Relaxed point defects in Bi2SiO5 (Cmc21)

Each is one defect in a periodic cell, named by the atoms that it adds and removes. Nearby atoms may have rearranged, and its site needn't be the most stable one. Unless it was free, the lattice is the bulk crystal's, which may come from another functional.

Mn in place of one Si atom (Bi16MnO40Si7, charge -2, atomic moments summing to 4.6 μB), loosely relaxed in r2SCAN:
64
Lattice="7.6182 2.7448 5.3403 7.6182 2.7448 -5.3403 0 10.9794 0" pbc="T T T"
O 7.763 5.866 -4.177
O 7.53 11.07 -4.247
O 9.412 3.616 -3.053
O 5.808 3.698 -3.092
O 6.25 9.113 -3.085
O 9.002 9.205 -3.121
Si 7.599 9.978 -2.994
Mn 7.621 4.311 -2.864
Bi 5.15 6.969 -2.694
Bi 10.085 6.979 -2.664
Bi 5.027 12.597 -2.691
Bi 10.197 12.553 -2.721
O 7.575 10.825 -1.575
O 3.801 5.59 -1.464
O 11.409 5.553 -1.46
O 3.853 8.289 -1.492
O 11.368 8.315 -1.486
O 11.471 11.033 -1.452
O 11.538 13.744 -1.452
O 3.712 2.816 -1.431
O 3.785 11.023 -1.442
O 7.707 5.107 -1.002
O 1.315 4.693 -0.622
O 13.828 9.974 -0.522
O 9.025 12.705 -0.477
O 6.26 12.824 -0.493
O 6.228 7.228 -0.413
O 8.966 7.364 -0.39
Si 7.607 11.958 -0.356
O 13.878 15.566 -0.415
O 1.406 9.956 -0.347
Bi 10.082 3.931 -0.083
Bi 5.081 3.989 -0.05
Si 7.635 6.469 -0.139
Bi 2.531 6.732 -0.019
Bi 5.149 9.41 -0.039
Bi 10.142 9.475 -0.04
Bi 12.708 12.185 -0.02
Bi 2.51 1.188 0.113
Bi 12.704 6.707 0.103
O 7.559 11.137 1.083
O 3.829 2.681 1.214
O 3.728 5.38 1.183
O 11.297 5.389 1.165
O 3.867 8.141 1.174
O 11.403 8.214 1.192
O 3.961 10.881 1.193
O 11.457 10.9 1.22
O 11.401 13.604 1.181
O 7.655 5.962 1.457
O 8.94 3.708 2.122
O 6.211 3.845 2.201
O 6.284 9.143 2.207
O 9.037 9.286 2.229
Si 7.616 10.029 2.332
Si 7.626 4.591 2.41
Bi 5.104 6.981 2.68
Bi 10.098 7.063 2.666
Bi 5.085 12.547 2.677
Bi 10.199 12.495 2.657
O 7.566 10.881 3.754
O 7.71 5.233 3.93
Si 7.644 6.501 5.032
Si 7.605 11.951 5.035

Mn in place of one Si atom (Bi16MnO40Si7, atomic moments summing to 2.9 μB), loosely relaxed in r2SCAN:
64
Lattice="7.6182 2.7448 5.3403 7.6182 2.7448 -5.3403 0 10.9794 0" pbc="T T T"
O 7.614 11.109 -4.252
O 7.63 5.754 -4.24
O 6.128 3.727 -3.05
O 9.093 3.709 -3.051
O 6.24 9.184 -3.118
O 9.006 9.189 -3.117
Si 7.622 10.005 -3.002
Mn 7.616 4.54 -2.854
Bi 5.11 7.019 -2.667
Bi 10.134 7.031 -2.668
Bi 5.043 12.466 -2.676
Bi 10.189 12.456 -2.674
O 7.621 10.852 -1.58
O 3.783 2.791 -1.45
O 3.815 5.571 -1.463
O 11.432 5.563 -1.467
O 3.828 8.308 -1.464
O 11.42 8.298 -1.451
O 3.781 11.05 -1.463
O 11.449 11.05 -1.461
O 11.439 13.783 -1.461
O 7.617 5.135 -1.103
O 1.376 4.588 -0.526
O 1.385 10.019 -0.454
O 13.857 10.057 -0.528
O 6.238 12.785 -0.454
O 6.236 7.286 -0.397
O 8.997 7.297 -0.396
O 9.012 12.766 -0.437
O 13.857 15.527 -0.446
Si 7.618 11.963 -0.335
Si 7.621 6.485 -0.154
Bi 2.525 1.217 -0.011
Bi 5.093 3.945 -0.002
Bi 10.122 3.938 -0.002
Bi 2.515 6.692 -0.009
Bi 12.698 6.705 -0.023
Bi 5.122 9.435 0.006
Bi 10.135 9.441 0.007
Bi 12.731 12.187 0.007
O 7.603 11.118 1.09
O 3.799 2.666 1.224
O 3.775 5.406 1.208
O 11.43 5.419 1.21
O 3.822 8.168 1.209
O 11.441 8.179 1.21
O 3.812 10.903 1.209
O 11.454 10.899 1.213
O 11.419 13.64 1.221
O 7.626 5.859 1.38
O 6.229 3.746 2.205
O 8.981 3.71 2.189
O 6.246 9.171 2.205
O 9.016 9.21 2.218
Si 7.619 10.006 2.331
Si 7.617 4.544 2.398
Bi 5.108 7.009 2.662
Bi 10.142 7.029 2.661
Bi 5.093 12.509 2.667
Bi 10.142 12.489 2.668
O 7.602 10.843 3.759
O 7.636 5.255 3.885
Si 7.623 6.497 4.989
Si 7.616 11.954 5.005

Mn in place of one Si atom (Bi16MnO40Si7, charge +2, atomic moments summing to 1 μB), loosely relaxed in r2SCAN:
64
Lattice="7.6182 2.7448 5.3403 7.6182 2.7448 -5.3403 0 10.9794 0" pbc="T T T"
O 7.632 11.121 -4.256
O 7.618 5.755 -4.17
O 8.97 3.733 -3.079
O 6.229 3.758 -3.072
O 6.242 9.204 -3.12
O 9.024 9.203 -3.11
Si 7.633 10.019 -3.004
Mn 7.608 4.601 -2.892
Bi 5.084 7.045 -2.661
Bi 10.133 7.069 -2.692
Bi 5.015 12.396 -2.7
Bi 10.237 12.384 -2.66
O 7.634 10.866 -1.583
O 3.83 5.541 -1.457
O 11.406 5.554 -1.472
O 3.777 11.04 -1.467
O 11.465 11.031 -1.45
O 11.417 13.785 -1.452
O 3.781 2.753 -1.44
O 3.813 8.308 -1.443
O 11.444 8.276 -1.435
O 7.609 5.251 -1.296
O 1.378 10.041 -0.482
O 13.857 10.049 -0.45
O 6.234 12.787 -0.463
O 13.84 15.521 -0.45
O 1.402 4.552 -0.43
O 6.232 7.309 -0.391
O 9.007 7.311 -0.41
O 9.015 12.776 -0.425
Si 7.617 11.969 -0.332
Si 7.623 6.548 -0.17
Bi 2.574 1.213 -0.056
Bi 12.628 6.698 -0.086
Bi 5.102 3.907 0.028
Bi 10.107 3.894 0.03
Bi 2.532 6.705 -0.016
Bi 5.133 9.436 0.03
Bi 10.13 9.456 0.028
Bi 12.748 12.192 0.03
O 7.602 11.114 1.087
O 3.795 2.663 1.225
O 3.815 5.422 1.219
O 11.419 5.427 1.225
O 3.83 8.162 1.234
O 11.437 8.168 1.213
O 3.797 10.902 1.214
O 11.446 10.907 1.222
O 11.417 13.645 1.247
O 7.629 5.759 1.27
O 6.216 3.743 2.227
O 8.988 3.7 2.224
O 6.247 9.162 2.204
O 9.019 9.205 2.215
Si 7.621 10.005 2.33
Si 7.616 4.529 2.398
Bi 5.123 7.005 2.663
Bi 10.15 7.024 2.66
Bi 5.093 12.477 2.683
Bi 10.101 12.456 2.68
O 7.607 10.846 3.756
O 7.629 5.301 3.868
Si 7.628 6.51 4.993
Si 7.613 11.962 4.999
